Relaxed structures from a DFT study of gaseous BH(NEtMe); name: (ethylmethylamido)hydridoboron

They can include metastable forms and fragments. An ion may have rearranged or come apart. Learned potentials proposed many of the starting structures.

The neutral form of BH(NEtMe) (1 B, 3 C, 9 H and 1 N atoms, doublet), relaxed in ωB97X-D3(BJ):
14
pbc="F F F"
B -0.194 -0.878 1.89
H -0.695 -1.909 2.249
C 1.375 0.801 -0.756
C 0.265 0.965 0.278
N -0.374 -0.299 0.654
C -1.214 -0.892 -0.385
H 1.842 1.775 -0.971
H 0.998 0.398 -1.709
H 2.154 0.12 -0.379
H 0.674 1.41 1.197
H -0.512 1.653 -0.102
H -1.701 -1.795 0.006
H -1.994 -0.178 -0.702
H -0.622 -1.172 -1.271

The cation of BH(NEtMe) (1 B, 3 C, 9 H and 1 N atoms, charge +1, singlet), relaxed in ωB97X-D3(BJ):
14
pbc="F F F"
B -0.518 0.135 -1.452
H -0.792 0.658 -2.467
C 0.496 1.758 0.354
C 0.354 0.305 0.778
N -0.229 -0.493 -0.339
C -0.446 -1.942 -0.122
H 1.175 1.863 -0.51
H 0.926 2.355 1.171
H -0.484 2.206 0.114
H -0.319 0.189 1.641
H 1.325 -0.151 1.025
H 0.522 -2.411 0.103
H -1.135 -2.07 0.724
H -0.878 -2.402 -1.02

The anion of BH(NEtMe) (1 B, 3 C, 9 H and 1 N atoms, charge -1, singlet), relaxed in ωB97X-D3(BJ):
14
pbc="F F F"
B -0.123 -1.108 1.851
H -0.754 -0.514 2.746
C -0.122 -0.639 -1.637
C 0.796 -0.491 -0.42
N 0.097 -0.143 0.808
C -0.336 1.246 0.83
H 0.454 -0.928 -2.534
H -0.659 0.296 -1.872
H -0.87 -1.423 -1.432
H 1.299 -1.45 -0.227
H 1.578 0.269 -0.64
H -1.071 1.483 0.034
H 0.519 1.944 0.694
H -0.807 1.457 1.799
